Relaxed surfaces of Sb2Mg4O9 (P-3c1)

Miller indices refer to the conventional cell with roughly a = 5.2 Å, c = 14.0 Å. A slab's termination, or an adsorbate's site, needn't be the most stable one. Unless it was free, the lattice is the bulk crystal's, which may come from another functional.

A (0001) slab with H added as an adsorbate (1 H, 8 Mg, 18 O and 4 Sb atoms, net moment 1 μB), relaxed in r2SCAN with the first 21 atoms held:
31
Lattice="5.1689 0 0 -2.5844 4.4764 0 0 0 27.7946" pbc="T T F"
Mg 0 2.984 6.436
O 1.685 0.116 6.822
O 4.225 1.401 6.822
O 1.843 2.959 6.822
Sb 0 0 7.707
Mg 2.584 1.492 8.069
O 3.672 0.008 9.147
O 0.755 1.292 9.147
O 3.326 3.177 9.147
Mg 0 2.984 10.062
Sb 0 0 10.631
O -0.755 1.576 11.455
O 1.597 3.034 11.455
O -0.842 4.342 11.455
Mg 2.584 1.492 12.387
Mg 0 2.984 12.907
O 3.426 0.134 13.84
O 0.987 1.442 13.84
O 3.34 2.9 13.84
Sb 0 0 14.663
Mg 2.584 1.492 15.233
O 4.315 1.328 16.535
O 1.868 2.94 16.515
O 1.678 0.155 16.613
Mg 0.021 2.992 17.485
Sb 2.602 4.37 17.748
Mg 2.673 1.432 18.055
O -1.6 3.027 18.686
O 0.98 4.336 18.724
O 0.808 1.488 18.765
H 0.45 1.65 19.646

A (0001) slab with H added as an adsorbate (1 H, 8 Mg, 18 O and 4 Sb atoms, net moment 1 μB), relaxed in r2SCAN with the first 21 atoms held:
31
Lattice="5.1689 0 0 -2.5844 4.4764 0 0 0 27.7946" pbc="T T F"
Mg 0 2.984 6.436
O 1.685 0.116 6.822
O 4.225 1.401 6.822
O 1.843 2.959 6.822
Sb 0 0 7.707
Mg 2.584 1.492 8.069
O 3.672 0.008 9.147
O 0.755 1.292 9.147
O 3.326 3.177 9.147
Mg 0 2.984 10.062
Sb 0 0 10.631
O -0.755 1.576 11.455
O 1.597 3.034 11.455
O -0.842 4.342 11.455
Mg 2.584 1.492 12.387
Mg 0 2.984 12.907
O 3.426 0.134 13.84
O 0.987 1.442 13.84
O 3.34 2.9 13.84
Sb 0 0 14.663
Mg 2.584 1.492 15.233
O 1.474 0.014 16.097
O 1.812 3.174 16.111
O 4.395 1.314 16.161
Mg 0.009 3.051 16.928
Sb 5.033 0.08 17.711
O 3.188 0.028 18.368
O 0.489 1.762 18.511
Mg 2.288 1.525 19.124
H -0.989 2.984 19.521
O 3.224 3.119 19.625

A (0001) slab with H added as an adsorbate (1 H, 8 Mg, 18 O and 4 Sb atoms, net moment 1 μB), relaxed in HSE06+D4 with the first 21 atoms held:
31
Lattice="5.1689 0 0 -2.5844 4.4764 0 0 0 27.7946" pbc="T T F"
Mg 0 2.984 6.436
O 1.685 0.116 6.822
O 4.225 1.401 6.822
O 1.843 2.959 6.822
Sb 0 0 7.707
Mg 2.584 1.492 8.069
O 3.672 0.008 9.147
O 0.755 1.292 9.147
O 3.326 3.177 9.147
Mg 0 2.984 10.062
Sb 0 0 10.631
O -0.755 1.576 11.455
O 1.597 3.034 11.455
O -0.842 4.342 11.455
Mg 2.584 1.492 12.387
Mg 0 2.984 12.907
O 3.426 0.134 13.84
O 0.987 1.442 13.84
O 3.34 2.9 13.84
Sb 0 0 14.663
Mg 2.584 1.492 15.233
O 1.465 0.017 16.088
O 4.397 1.312 16.139
O 1.821 3.178 16.102
Mg 0.013 3.051 16.89
Sb 5.029 0.085 17.681
O 3.192 0.028 18.327
O 0.489 1.76 18.467
Mg 2.287 1.525 19.057
H -1.001 2.993 19.454
O 3.212 3.121 19.54

A (0001) slab (8 Mg, 18 O and 4 Sb atoms), relaxed in HSE06+D4 with the first 21 atoms held:
30
Lattice="5.1689 0 0 -2.5844 4.4764 0 0 0 27.7946" pbc="T T F"
Mg 0 2.984 6.436
O 1.685 0.116 6.822
O 4.225 1.401 6.822
O 1.843 2.959 6.822
Sb 0 0 7.707
Mg 2.584 1.492 8.069
O 3.672 0.008 9.147
O 0.755 1.292 9.147
O 3.326 3.177 9.147
Mg 0 2.984 10.062
Sb 0 0 10.631
O -0.755 1.576 11.455
O 1.597 3.034 11.455
O -0.842 4.342 11.455
Mg 2.584 1.492 12.387
Mg 0 2.984 12.907
O 3.426 0.134 13.84
O 0.987 1.442 13.84
O 3.34 2.9 13.84
Sb 0 0 14.663
Mg 2.584 1.492 15.233
O -0.739 1.292 16.134
O 1.835 3.19 16.134
O -1.096 4.47 16.134
Mg 0 2.984 17.197
Sb 0 0 17.563
O 0.742 1.514 18.435
O -1.644 3.076 18.435
O 0.902 4.362 18.435
Mg 2.584 1.492 18.807

A (0001) slab with H added as an adsorbate (1 H, 8 Mg, 18 O and 4 Sb atoms, net moment 1 μB), relaxed in HSE06+D4 with the first 21 atoms held:
31
Lattice="5.1689 0 0 -2.5844 4.4764 0 0 0 27.7946" pbc="T T F"
Mg 0 2.984 6.436
O 1.685 0.116 6.822
O 4.225 1.401 6.822
O 1.843 2.959 6.822
Sb 0 0 7.707
Mg 2.584 1.492 8.069
O 3.672 0.008 9.147
O 0.755 1.292 9.147
O 3.326 3.177 9.147
Mg 0 2.984 10.062
Sb 0 0 10.631
O -0.755 1.576 11.455
O 1.597 3.034 11.455
O -0.842 4.342 11.455
Mg 2.584 1.492 12.387
Mg 0 2.984 12.907
O 3.426 0.134 13.84
O 0.987 1.442 13.84
O 3.34 2.9 13.84
Sb 0 0 14.663
Mg 2.584 1.492 15.233
O 4.321 1.317 16.508
O 1.874 2.947 16.489
O 1.671 0.156 16.587
Mg 0.022 2.992 17.448
Sb 2.603 4.368 17.716
Mg 2.675 1.429 18.032
O -1.6 3.028 18.643
O 0.805 1.481 18.725
O 0.985 4.332 18.683
H 0.458 1.652 19.605
